Relaxed structures from a DFT study of Zn substituting for Al at the (101)[010] symmetric tilt grain boundary in θ-CuAl2

They can include metastable forms and reference structures, such as a clean host or a free molecule. Learned potentials proposed many of the starting structures, and made any amorphous part.

A periodic cell (Al111Cu56Zn), relaxed in r2SCAN with the first 28 atoms held:
168
Lattice="9.0021 -3.8423 0 6.0014 7.6847 0 0 0 26.5595" pbc="T T T"
Cu 6.043 -1.487 0
Al 4.078 0.1 0
Al 10.079 0.101 0
Al 1.006 0.968 0
Al 7.007 0.969 0
Cu 3.042 2.355 0
Cu 9.043 2.356 0
Al 7.079 3.943 0
Al 13.08 3.943 0
Al 4.006 4.811 0
Al 10.007 4.811 0
Cu 6.042 6.198 0
Al 8.067 -1.391 1.569
Al 5.066 2.451 1.569
Al 11.068 2.452 1.569
Al 8.067 6.294 1.569
Cu 8.968 -3.787 1.955
Cu 5.968 0.055 1.955
Cu 11.969 0.055 1.955
Cu 8.968 3.897 1.955
Cu 8.968 -3.787 24.604
Cu 5.968 0.055 24.604
Cu 11.969 0.055 24.604
Cu 8.968 3.897 24.604
Al 8.067 -1.391 24.991
Al 5.066 2.451 24.991
Al 11.068 2.452 24.991
Al 8.067 6.294 24.991
Al 2.1 1.589 2.369
Al 8.101 1.589 2.369
Al 5.1 5.431 2.368
Al 11.102 5.431 2.368
Al 3.967 0.081 3.509
Al 9.969 0.081 3.508
Al 6.968 3.924 3.508
Al 12.969 3.924 3.508
Cu 9.002 -2.253 3.813
Cu 6.001 1.59 3.814
Cu 12.002 1.59 3.814
Cu 9.002 5.432 3.813
Al 6.958 -0.757 4.177
Al 3.957 3.086 4.177
Al 9.958 3.086 4.178
Al 6.958 6.928 4.177
Al 2.047 1.589 5.368
Al 8.048 1.59 5.37
Al 5.049 5.433 5.369
Al 11.05 5.432 5.368
Cu 3.002 -0.758 5.703
Cu 9.004 -0.758 5.703
Cu 6.002 3.084 5.703
Cu 12.005 3.083 5.703
Al 8.054 -3.101 6.042
Al 5.053 0.742 6.043
Al 11.055 0.74 6.043
Al 8.053 4.584 6.043
Al 6.961 -0.752 7.238
Al 3.959 3.088 7.24
Al 9.962 3.089 7.239
Al 6.962 6.931 7.24
Cu 3.012 0.746 7.58
Cu 9.015 0.748 7.578
Cu 6.01 4.588 7.581
Cu 12.014 4.588 7.578
Al 3.968 -1.601 7.91
Al 9.969 -1.601 7.912
Al 6.966 2.24 7.915
Al 12.964 2.238 7.915
Al 8.058 -3.099 9.107
Al 5.058 0.741 9.111
Al 11.051 0.739 9.124
Al 8.057 4.589 9.104
Cu 6.014 -1.602 9.467
Cu 3.019 2.234 9.47
Cu 9.009 2.244 9.464
Cu 6.013 6.082 9.47
Al 2.052 -0.102 9.773
Al 8.052 -0.099 9.762
Al 5.051 3.746 9.774
Al 11.048 3.748 9.769
Al 3.92 -1.607 10.918
Al 9.925 -1.612 10.905
Al 6.923 2.237 10.92
Al 12.915 2.235 10.919
Cu 6.06 -0.073 11.333
Cu 3.069 3.763 11.332
Cu 9.045 3.782 11.316
Cu 6.054 7.611 11.329
Al 6.954 -2.459 11.714
Al 3.94 1.373 11.731
Zn 9.981 1.397 11.705
Al 6.945 5.208 11.722
Cu 8.974 -2.372 13.28
Al 5.009 -0.985 13.285
Al 10.963 -0.922 13.274
Al 1.939 -0.119 13.308
Cu 5.985 1.468 13.282
Cu 11.992 1.472 13.291
Al 8.073 2.803 13.272
Al 14.013 2.863 13.283
Al 4.939 3.718 13.306
Al 10.954 3.73 13.323
Cu 8.975 5.299 13.282
Al 7.933 -0.126 13.407
Al 3.933 1.368 14.842
Al 6.943 5.206 14.848
Al 6.939 -2.477 14.866
Al 9.955 1.371 14.865
Cu 3.043 3.769 15.242
Cu 9.041 3.77 15.246
Cu 6.045 7.612 15.244
Cu 6.03 -0.072 15.254
Al 3.914 -1.607 15.648
Al 9.919 -1.608 15.644
Al 6.914 2.244 15.637
Al 12.914 2.241 15.647
Al 2.046 -0.101 16.785
Al 8.046 -0.101 16.783
Al 5.046 3.745 16.784
Al 11.047 3.745 16.79
Cu 6.01 -1.605 17.108
Cu 3.011 2.236 17.095
Cu 9.011 2.235 17.099
Cu 6.011 6.079 17.097
Al 8.051 -3.101 17.461
Al 5.051 0.744 17.462
Al 11.053 0.739 17.463
Al 8.051 4.584 17.461
Al 3.964 -1.604 18.656
Al 9.967 -1.604 18.653
Al 6.967 2.24 18.654
Al 12.969 2.24 18.653
Cu 3.007 0.743 18.981
Cu 9.008 0.741 18.983
Cu 6.007 4.585 18.982
Cu 12.009 4.584 18.987
Al 6.962 -0.757 19.327
Al 3.962 3.085 19.323
Al 9.962 3.085 19.327
Al 6.963 6.927 19.323
Al 8.05 -3.104 20.52
Al 5.047 0.741 20.519
Al 11.049 0.739 20.52
Al 8.049 4.582 20.519
Cu 3.001 -0.759 20.86
Cu 9.003 -0.76 20.862
Cu 6.001 3.083 20.861
Cu 12.004 3.081 20.862
Al 2.044 1.586 21.192
Al 8.044 1.586 21.192
Al 5.045 5.429 21.193
Al 11.045 5.428 21.194
Al 6.96 -0.758 22.385
Al 3.959 3.084 22.385
Al 9.96 3.083 22.385
Al 6.96 6.926 22.384
Cu 9 -2.255 22.748
Cu 5.999 1.588 22.747
Cu 12.001 1.588 22.748
Cu 9 5.43 22.747
Al 3.965 0.08 23.057
Al 9.966 0.079 23.057
Al 6.965 3.923 23.056
Al 12.967 3.921 23.058
Al 2.1 1.585 24.194
Al 8.1 1.586 24.193
Al 5.1 5.428 24.194
Al 11.101 5.428 24.194

A slab (Al111Cu56Zn), relaxed in r2SCAN with the first 28 atoms held:
168
Lattice="9.0021 -3.8423 0 6.0014 7.6847 0 0 0 38.04" pbc="T T F"
Cu 5.957 0.001 16.125
Cu 11.958 0.001 16.125
Cu 8.958 3.843 16.125
Cu 14.96 3.843 16.125
Al 8.061 -1.443 16.526
Al 5.061 2.399 16.526
Al 11.062 2.399 16.526
Al 8.061 6.241 16.526
Cu 6.03 -1.553 18.077
Al 4.078 0.04 18.078
Al 10.079 0.041 18.078
Al 1.004 0.894 18.084
Al 7.005 0.895 18.084
Cu 3.03 2.289 18.077
Cu 9.031 2.29 18.077
Al 7.079 3.883 18.078
Al 13.08 3.883 18.078
Al 4.005 4.737 18.084
Al 10.006 4.737 18.084
Cu 6.03 6.132 18.077
Al 8.042 -1.456 19.645
Al 5.041 2.386 19.645
Al 11.043 2.386 19.645
Al 8.042 6.228 19.645
Cu 5.951 -0.002 20.035
Cu 11.953 -0.001 20.035
Cu 8.952 3.841 20.035
Cu 14.954 3.84 20.035
Al 7.314 -2.096 6.497
Al 4.312 1.746 6.497
Al 10.315 1.747 6.498
Al 7.313 5.589 6.497
Cu 5.969 -0.024 6.761
Cu 11.97 -0.024 6.761
Cu 8.969 3.819 6.761
Cu 14.971 3.819 6.762
Al 3.991 -1.566 7.145
Al 9.993 -1.566 7.145
Al 6.991 2.276 7.145
Al 12.993 2.277 7.144
Al 2.009 -0.077 8.304
Al 8.011 -0.077 8.304
Al 5.01 3.766 8.304
Al 11.011 3.765 8.305
Cu 5.996 -1.618 8.654
Cu 2.996 2.225 8.654
Cu 8.997 2.225 8.653
Cu 5.996 6.067 8.653
Al 8.015 -3.142 9.006
Al 5.014 0.7 9.006
Al 11.016 0.701 9.006
Al 8.014 4.542 9.006
Al 3.954 -1.642 10.179
Al 9.956 -1.641 10.179
Al 6.955 2.2 10.178
Al 12.956 2.201 10.179
Cu 2.979 0.693 10.528
Cu 8.98 0.693 10.529
Cu 5.979 4.535 10.528
Cu 11.981 4.535 10.529
Al 6.945 -0.801 10.855
Al 3.943 3.041 10.855
Al 9.946 3.041 10.855
Al 6.944 6.884 10.855
Al 8.027 -3.154 12.045
Al 5.026 0.688 12.045
Al 11.028 0.688 12.044
Al 8.027 4.53 12.044
Cu 2.982 -0.811 12.396
Cu 8.984 -0.811 12.396
Cu 5.983 3.032 12.396
Cu 11.984 3.032 12.396
Al 2.024 1.539 12.721
Al 8.025 1.539 12.72
Al 5.024 5.381 12.72
Al 11.025 5.381 12.72
Al 6.94 -0.813 13.909
Al 3.939 3.029 13.909
Al 9.94 3.029 13.909
Al 6.939 6.872 13.909
Cu 8.982 -2.309 14.27
Cu 5.982 1.534 14.27
Cu 11.983 1.533 14.27
Cu 8.982 5.376 14.27
Al 3.948 0.021 14.591
Al 9.95 0.021 14.591
Al 6.949 3.864 14.591
Al 12.951 3.863 14.591
Al 2.083 1.532 15.72
Al 8.084 1.533 15.719
Al 5.083 5.375 15.72
Al 11.084 5.375 15.72
Al 11.081 5.376 20.449
Al 2.077 1.535 20.451
Al 8.082 1.532 20.451
Al 5.078 5.376 20.451
Al 3.947 0.028 21.574
Al 9.948 0.029 21.579
Al 6.946 3.87 21.574
Al 12.947 3.872 21.575
Cu 8.982 -2.308 21.897
Cu 5.982 1.533 21.89
Cu 11.983 1.534 21.896
Cu 8.983 5.376 21.893
Al 3.942 3.031 22.248
Al 6.943 6.875 22.25
Al 6.944 -0.811 22.25
Al 9.943 3.03 22.251
Al 2.037 1.535 23.435
Al 8.037 1.531 23.434
Al 5.035 5.374 23.43
Al 11.037 5.378 23.434
Cu 2.987 -0.813 23.771
Cu 8.99 -0.814 23.783
Cu 5.989 3.025 23.771
Cu 11.991 3.031 23.776
Al 8.038 -3.157 24.124
Al 5.035 0.684 24.117
Al 11.039 0.685 24.124
Al 8.036 4.527 24.117
Al 6.945 -0.802 25.311
Al 3.948 3.03 25.314
Al 9.948 3.035 25.307
Al 6.954 6.871 25.305
Cu 2.992 0.691 25.64
Cu 8.992 0.687 25.647
Cu 5.986 4.527 25.631
Cu 11.991 4.535 25.639
Al 3.956 -1.65 25.983
Al 9.959 -1.655 25.99
Al 6.95 2.186 25.983
Al 12.949 2.181 25.984
Al 8.038 -3.154 27.163
Al 5.04 0.696 27.17
Al 11.042 0.694 27.178
Al 8.04 4.535 27.156
Cu 6.005 -1.653 27.509
Cu 2.998 2.182 27.521
Cu 9 2.191 27.501
Cu 6.004 6.02 27.492
Al 2.036 -0.173 27.839
Al 5.039 3.678 27.85
Al 11.028 3.693 27.846
Al 8.034 -0.146 27.867
Al 3.973 -1.653 29.036
Al 9.963 -1.685 29.019
Al 6.977 2.183 29.038
Al 12.97 2.186 28.996
Cu 5.985 -0.128 29.375
Cu 2.998 3.714 29.379
Cu 8.986 3.72 29.362
Cu 5.984 7.54 29.356
Al 6.962 -2.445 29.728
Al 3.969 1.404 29.743
Al 9.957 1.407 29.73
Al 6.971 5.242 29.723
Al 1.984 -0.092 30.881
Al 7.989 -0.102 30.906
Al 5.001 3.761 30.886
Al 10.985 3.751 30.888
Cu 8.984 -2.411 31.25
Cu 12.016 1.467 31.223
Cu 6.018 1.457 31.274
Cu 9.017 5.298 31.267
Al 4.671 -0.61 31.535
Zn 10.621 -0.624 31.45
Al 7.69 3.221 31.53
Al 13.684 3.199 31.516

A slab (Al111Cu56Zn), relaxed in r2SCAN with the first 28 atoms held:
168
Lattice="9.0021 -3.8423 0 6.0014 7.6847 0 0 0 38.04" pbc="T T F"
Cu 5.957 0.001 16.125
Cu 11.958 0.001 16.125
Cu 8.958 3.843 16.125
Cu 14.96 3.843 16.125
Al 8.061 -1.443 16.526
Al 5.061 2.399 16.526
Al 11.062 2.399 16.526
Al 8.061 6.241 16.526
Cu 6.03 -1.553 18.077
Al 4.078 0.04 18.078
Al 10.079 0.041 18.078
Al 1.004 0.894 18.084
Al 7.005 0.895 18.084
Cu 3.03 2.289 18.077
Cu 9.031 2.29 18.077
Al 7.079 3.883 18.078
Al 13.08 3.883 18.078
Al 4.005 4.737 18.084
Al 10.006 4.737 18.084
Cu 6.03 6.132 18.077
Al 8.042 -1.456 19.645
Al 5.041 2.386 19.645
Al 11.043 2.386 19.645
Al 8.042 6.228 19.645
Cu 5.951 -0.002 20.035
Cu 11.953 -0.001 20.035
Cu 8.952 3.841 20.035
Cu 14.954 3.84 20.035
Al 7.367 -2.069 6.496
Al 4.324 1.742 6.505
Al 10.315 1.756 6.496
Al 7.32 5.588 6.498
Cu 5.984 -0.026 6.763
Cu 11.973 -0.02 6.775
Cu 8.976 3.825 6.765
Cu 14.944 3.787 6.757
Al 4.001 -1.562 7.144
Al 7 2.282 7.137
Zn 9.958 -1.582 7.165
Al 12.984 2.266 7.157
Al 2.003 -0.06 8.284
Al 8.025 -0.068 8.297
Al 5.018 3.762 8.309
Al 11.012 3.77 8.304
Cu 3.004 2.223 8.639
Cu 6.009 -1.62 8.65
Cu 8.998 2.231 8.658
Cu 5.999 6.062 8.655
Al 8.022 -3.148 9.009
Al 5.025 0.698 9.009
Al 11.013 0.693 9.001
Al 8.017 4.546 9.011
Al 3.958 -1.64 10.174
Al 9.968 -1.645 10.191
Al 6.96 2.199 10.18
Al 12.958 2.194 10.183
Cu 2.983 0.692 10.517
Cu 8.985 0.687 10.524
Cu 5.982 4.533 10.533
Cu 11.983 4.533 10.526
Al 3.946 3.037 10.848
Al 6.946 -0.801 10.856
Al 9.948 3.04 10.855
Al 6.951 6.88 10.85
Al 8.03 -3.156 12.041
Al 5.026 0.687 12.045
Al 11.031 0.683 12.043
Al 8.028 4.53 12.047
Cu 2.983 -0.809 12.393
Cu 8.985 -0.812 12.398
Cu 5.984 3.029 12.398
Cu 11.986 3.032 12.397
Al 2.028 1.539 12.721
Al 8.026 1.536 12.718
Al 5.029 5.38 12.724
Al 11.025 5.381 12.716
Al 6.94 -0.813 13.909
Al 3.94 3.029 13.91
Al 9.94 3.03 13.907
Al 6.942 6.872 13.91
Cu 8.983 -2.31 14.271
Cu 5.983 1.534 14.272
Cu 11.983 1.533 14.269
Cu 8.984 5.377 14.269
Al 3.949 0.021 14.589
Al 9.951 0.019 14.591
Al 6.95 3.863 14.592
Al 12.951 3.863 14.59
Al 2.084 1.532 15.719
Al 8.085 1.531 15.72
Al 5.083 5.375 15.719
Al 11.085 5.375 15.719
Al 2.079 1.534 20.451
Al 8.08 1.533 20.451
Al 5.079 5.376 20.451
Al 11.08 5.375 20.451
Al 3.946 0.028 21.577
Al 9.947 0.029 21.576
Al 6.946 3.87 21.576
Al 12.948 3.871 21.577
Cu 8.982 -2.309 21.893
Cu 5.981 1.534 21.894
Cu 11.983 1.533 21.894
Cu 8.982 5.376 21.894
Al 6.943 -0.812 22.25
Al 3.942 3.031 22.249
Al 9.943 3.031 22.25
Al 6.942 6.873 22.249
Al 2.034 1.532 23.434
Al 8.036 1.532 23.434
Al 5.035 5.374 23.434
Al 11.037 5.375 23.434
Cu 2.987 -0.814 23.776
Cu 8.989 -0.814 23.776
Cu 5.988 3.028 23.776
Cu 11.99 3.028 23.776
Al 8.037 -3.157 24.122
Al 5.037 0.685 24.122
Al 11.038 0.685 24.122
Al 8.037 4.527 24.122
Al 6.952 -0.809 25.313
Al 3.951 3.034 25.313
Al 9.953 3.034 25.313
Al 6.952 6.876 25.313
Cu 2.99 0.69 25.639
Cu 8.992 0.69 25.64
Cu 5.991 4.532 25.64
Cu 11.992 4.532 25.64
Al 3.954 -1.653 25.988
Al 9.956 -1.653 25.987
Al 6.955 2.189 25.987
Al 12.957 2.189 25.987
Al 8.045 -3.147 27.168
Al 5.043 0.695 27.168
Al 11.045 0.695 27.168
Al 8.044 4.537 27.168
Cu 6.006 -1.656 27.509
Cu 3.005 2.186 27.508
Cu 9.006 2.186 27.509
Cu 6.006 6.029 27.508
Al 2.037 -0.156 27.851
Al 8.039 -0.156 27.851
Al 5.038 3.687 27.851
Al 11.039 3.687 27.851
Al 3.978 -1.655 29.035
Al 9.98 -1.655 29.035
Al 6.979 2.188 29.035
Al 12.98 2.188 29.035
Cu 5.994 -0.126 29.374
Cu 2.993 3.717 29.374
Cu 8.995 3.717 29.374
Cu 5.994 7.559 29.374
Al 6.978 -2.431 29.734
Al 3.977 1.412 29.734
Al 9.978 1.412 29.734
Al 6.977 5.254 29.734
Al 1.997 -0.082 30.887
Al 7.999 -0.081 30.888
Al 4.998 3.761 30.888
Al 11 3.761 30.888
Cu 9.022 -2.379 31.27
Cu 6.021 1.463 31.27
Cu 12.023 1.463 31.27
Cu 9.022 5.305 31.27
Al 4.677 -0.604 31.535
Al 10.678 -0.604 31.535
Al 7.678 3.238 31.535
Al 13.679 3.238 31.535

A slab (Al111Cu56Zn), relaxed in r2SCAN with the first 28 atoms held:
168
Lattice="9.0021 -3.8423 0 6.0014 7.6847 0 0 0 38.04" pbc="T T F"
Cu 5.957 0.001 16.125
Cu 11.958 0.001 16.125
Cu 8.958 3.843 16.125
Cu 14.96 3.843 16.125
Al 8.061 -1.443 16.526
Al 5.061 2.399 16.526
Al 11.062 2.399 16.526
Al 8.061 6.241 16.526
Cu 6.03 -1.553 18.077
Al 4.078 0.04 18.078
Al 10.079 0.041 18.078
Al 1.004 0.894 18.084
Al 7.005 0.895 18.084
Cu 3.03 2.289 18.077
Cu 9.031 2.29 18.077
Al 7.079 3.883 18.078
Al 13.08 3.883 18.078
Al 4.005 4.737 18.084
Al 10.006 4.737 18.084
Cu 6.03 6.132 18.077
Al 8.042 -1.456 19.645
Al 5.041 2.386 19.645
Al 11.043 2.386 19.645
Al 8.042 6.228 19.645
Cu 5.951 -0.002 20.035
Cu 11.953 -0.001 20.035
Cu 8.952 3.841 20.035
Cu 14.954 3.84 20.035
Al 7.315 -2.096 6.497
Al 4.314 1.746 6.497
Al 10.316 1.747 6.497
Al 7.315 5.589 6.498
Cu 5.97 -0.024 6.761
Cu 11.971 -0.024 6.761
Cu 8.971 3.819 6.761
Cu 14.972 3.819 6.761
Al 3.992 -1.566 7.144
Al 9.993 -1.566 7.144
Al 6.993 2.276 7.144
Al 12.994 2.276 7.144
Al 2.01 -0.077 8.304
Al 8.012 -0.077 8.304
Al 5.011 3.765 8.304
Al 11.013 3.765 8.304
Cu 5.997 -1.618 8.653
Cu 2.997 2.224 8.653
Cu 8.998 2.224 8.653
Cu 5.997 6.067 8.653
Al 8.015 -3.142 9.006
Al 5.015 0.7 9.005
Al 11.016 0.7 9.006
Al 8.015 4.542 9.006
Al 3.955 -1.642 10.178
Al 9.957 -1.642 10.178
Al 6.956 2.2 10.178
Al 12.957 2.201 10.178
Cu 2.979 0.693 10.528
Cu 8.981 0.692 10.528
Cu 5.98 4.535 10.528
Cu 11.981 4.535 10.528
Al 6.945 -0.801 10.855
Al 3.944 3.041 10.855
Al 9.946 3.041 10.855
Al 6.945 6.883 10.855
Al 8.027 -3.155 12.045
Al 5.026 0.688 12.045
Al 11.028 0.688 12.045
Al 8.027 4.53 12.044
Cu 2.983 -0.811 12.396
Cu 8.984 -0.811 12.396
Cu 5.983 3.031 12.396
Cu 11.985 3.032 12.396
Al 2.024 1.538 12.72
Al 8.025 1.538 12.72
Al 5.025 5.381 12.72
Al 11.026 5.381 12.72
Al 6.939 -0.813 13.909
Al 3.939 3.029 13.909
Al 9.94 3.029 13.909
Al 6.939 6.871 13.909
Cu 8.982 -2.309 14.27
Cu 5.982 1.534 14.27
Cu 11.983 1.534 14.27
Cu 8.982 5.376 14.27
Al 3.949 0.021 14.591
Al 9.95 0.021 14.59
Al 6.949 3.863 14.591
Al 12.951 3.864 14.591
Al 2.082 1.533 15.72
Al 8.084 1.532 15.72
Al 5.083 5.375 15.72
Al 11.084 5.375 15.72
Al 2.079 1.534 20.45
Al 8.081 1.533 20.45
Al 11.082 5.375 20.45
Al 5.08 5.375 20.45
Al 3.946 0.028 21.574
Al 9.948 0.028 21.577
Al 6.948 3.871 21.576
Al 12.949 3.871 21.576
Cu 8.984 -2.309 21.894
Cu 5.983 1.533 21.893
Cu 11.985 1.533 21.895
Cu 8.985 5.375 21.895
Al 6.945 -0.812 22.25
Al 6.946 6.873 22.249
Al 3.944 3.03 22.25
Al 9.946 3.031 22.25
Al 2.038 1.531 23.432
Al 8.039 1.531 23.433
Al 5.039 5.374 23.433
Al 11.041 5.373 23.432
Cu 2.992 -0.814 23.774
Cu 8.993 -0.815 23.777
Cu 5.992 3.028 23.774
Cu 11.994 3.027 23.776
Al 8.042 -3.16 24.121
Al 5.041 0.684 24.119
Al 11.043 0.683 24.124
Al 8.041 4.526 24.121
Al 6.955 -0.81 25.309
Al 3.954 3.033 25.311
Al 9.955 3.032 25.311
Al 6.957 6.875 25.311
Cu 2.996 0.689 25.637
Cu 8.998 0.69 25.641
Cu 5.993 4.533 25.636
Cu 11.997 4.527 25.64
Al 3.96 -1.656 25.983
Al 9.963 -1.653 25.987
Al 6.958 2.189 25.985
Al 12.959 2.185 25.988
Al 8.051 -3.151 27.168
Al 5.047 0.692 27.167
Al 11.044 0.695 27.184
Al 8.046 4.538 27.161
Cu 6.01 -1.662 27.505
Cu 3.012 2.183 27.508
Cu 9.003 2.189 27.504
Cu 6.011 6.027 27.507
Al 2.043 -0.162 27.847
Al 8.044 -0.158 27.843
Al 5.043 3.685 27.847
Al 11.037 3.675 27.851
Al 3.983 -1.659 29.031
Al 9.988 -1.657 29.02
Al 6.984 2.182 29.026
Al 12.991 2.179 29.036
Cu 6.002 -0.134 29.367
Cu 3.017 3.705 29.378
Cu 8.99 3.719 29.359
Cu 6 7.557 29.374
Al 6.978 -2.431 29.729
Al 3.989 1.403 29.733
Zn 9.987 1.407 29.742
Al 6.979 5.248 29.735
Al 2.009 -0.088 30.879
Al 8.014 -0.067 30.871
Al 5.012 3.743 30.893
Al 10.996 3.732 30.862
Cu 9.034 -2.369 31.256
Cu 6.039 1.451 31.265
Cu 12.054 1.454 31.273
Cu 9.033 5.293 31.262
Al 4.688 -0.613 31.529
Al 10.684 -0.587 31.506
Al 7.699 3.222 31.526
Al 13.673 3.256 31.529

A slab (Al111Cu56Zn), relaxed in r2SCAN with the first 28 atoms held:
168
Lattice="9.0021 -3.8423 0 6.0014 7.6847 0 0 0 38.04" pbc="T T F"
Cu 5.957 0.001 16.125
Cu 11.958 0.001 16.125
Cu 8.958 3.843 16.125
Cu 14.96 3.843 16.125
Al 8.061 -1.443 16.526
Al 5.061 2.399 16.526
Al 11.062 2.399 16.526
Al 8.061 6.241 16.526
Cu 6.03 -1.553 18.077
Al 4.078 0.04 18.078
Al 10.079 0.041 18.078
Al 1.004 0.894 18.084
Al 7.005 0.895 18.084
Cu 3.03 2.289 18.077
Cu 9.031 2.29 18.077
Al 7.079 3.883 18.078
Al 13.08 3.883 18.078
Al 4.005 4.737 18.084
Al 10.006 4.737 18.084
Cu 6.03 6.132 18.077
Al 8.042 -1.456 19.645
Al 5.041 2.386 19.645
Al 11.043 2.386 19.645
Al 8.042 6.228 19.645
Cu 5.951 -0.002 20.035
Cu 11.953 -0.001 20.035
Cu 8.952 3.841 20.035
Cu 14.954 3.84 20.035
Al 7.316 -2.098 6.495
Al 4.315 1.744 6.496
Al 10.316 1.744 6.496
Al 7.314 5.585 6.496
Cu 5.97 -0.027 6.759
Cu 11.972 -0.026 6.76
Cu 8.971 3.816 6.76
Cu 14.973 3.816 6.76
Al 3.992 -1.569 7.143
Al 9.994 -1.569 7.143
Al 6.993 2.273 7.143
Al 12.995 2.274 7.143
Al 2.011 -0.08 8.303
Al 8.012 -0.08 8.303
Al 5.012 3.763 8.303
Al 11.013 3.762 8.303
Cu 5.998 -1.621 8.651
Cu 2.997 2.222 8.652
Cu 8.998 2.222 8.652
Cu 5.998 6.064 8.652
Al 8.016 -3.145 9.005
Al 5.015 0.697 9.004
Al 11.017 0.698 9.005
Al 8.016 4.54 9.005
Al 3.956 -1.644 10.178
Al 9.957 -1.644 10.177
Al 6.956 2.198 10.177
Al 12.958 2.199 10.178
Cu 2.98 0.69 10.527
Cu 8.981 0.69 10.527
Cu 5.981 4.533 10.527
Cu 11.982 4.533 10.527
Al 6.946 -0.804 10.853
Al 3.945 3.039 10.853
Al 9.946 3.039 10.854
Al 6.946 6.881 10.854
Al 8.028 -3.157 12.044
Al 5.027 0.686 12.044
Al 11.028 0.686 12.044
Al 8.028 4.528 12.044
Cu 2.983 -0.812 12.395
Cu 8.985 -0.813 12.395
Cu 5.984 3.03 12.394
Cu 11.985 3.03 12.395
Al 2.025 1.537 12.719
Al 8.026 1.537 12.719
Al 5.025 5.379 12.719
Al 11.027 5.379 12.719
Al 6.94 -0.814 13.908
Al 3.939 3.028 13.908
Al 9.941 3.028 13.908
Al 6.939 6.87 13.908
Cu 8.983 -2.31 14.27
Cu 5.982 1.533 14.269
Cu 11.983 1.532 14.269
Cu 8.983 5.375 14.269
Al 3.949 0.021 14.59
Al 9.95 0.02 14.59
Al 6.949 3.863 14.59
Al 12.951 3.862 14.59
Al 2.083 1.532 15.72
Al 8.084 1.532 15.719
Al 5.083 5.374 15.719
Al 11.085 5.374 15.72
Al 11.08 5.376 20.45
Al 2.077 1.535 20.451
Al 8.081 1.533 20.451
Al 5.079 5.376 20.45
Al 3.947 0.028 21.575
Al 9.947 0.029 21.578
Al 6.947 3.871 21.574
Al 12.948 3.872 21.578
Cu 8.982 -2.309 21.897
Cu 5.983 1.534 21.892
Cu 11.984 1.535 21.895
Cu 8.983 5.376 21.894
Al 3.944 3.031 22.25
Al 6.944 6.874 22.25
Al 6.943 -0.811 22.25
Al 9.944 3.031 22.25
Al 2.037 1.532 23.432
Al 8.039 1.532 23.433
Al 5.037 5.375 23.432
Al 11.039 5.376 23.434
Cu 2.989 -0.814 23.773
Cu 8.99 -0.814 23.779
Cu 5.992 3.028 23.774
Cu 11.992 3.032 23.777
Al 8.041 -3.157 24.128
Al 5.039 0.683 24.117
Al 11.037 0.688 24.12
Al 8.04 4.527 24.121
Al 6.948 -0.805 25.313
Al 3.953 3.034 25.304
Al 9.952 3.034 25.313
Al 6.956 6.872 25.315
Cu 2.992 0.687 25.638
Cu 8.991 0.687 25.644
Cu 5.992 4.532 25.638
Cu 11.993 4.535 25.644
Al 3.953 -1.654 25.987
Al 9.962 -1.657 25.985
Al 6.956 2.188 25.984
Al 12.958 2.191 25.985
Al 8.045 -3.144 27.181
Al 5.044 0.693 27.167
Al 11.045 0.694 27.163
Al 8.04 4.538 27.168
Cu 6.004 -1.655 27.513
Cu 3.022 2.19 27.493
Cu 9 2.184 27.51
Cu 6 6.029 27.509
Al 5.04 3.687 27.847
Al 8.037 -0.16 27.86
Al 2.024 -0.146 27.857
Al 11.026 3.692 27.851
Zn 9.967 -1.691 28.976
Al 3.968 -1.649 29.039
Al 6.977 2.183 29.044
Al 12.96 2.181 29.02
Cu 5.987 -0.128 29.377
Cu 2.989 3.714 29.355
Cu 8.982 3.718 29.373
Cu 5.968 7.537 29.39
Al 6.952 -2.442 29.742
Al 3.971 1.413 29.722
Al 9.952 1.4 29.731
Al 6.967 5.252 29.733
Al 1.981 -0.061 30.876
Al 7.982 -0.097 30.899
Al 10.974 3.745 30.891
Al 4.985 3.762 30.883
Cu 8.977 -2.4 31.265
Cu 11.99 1.438 31.25
Cu 6.013 1.465 31.272
Cu 9.011 5.312 31.27
Al 10.668 -0.673 31.459
Al 4.658 -0.591 31.538
Al 7.663 3.247 31.538
Al 13.646 3.211 31.529
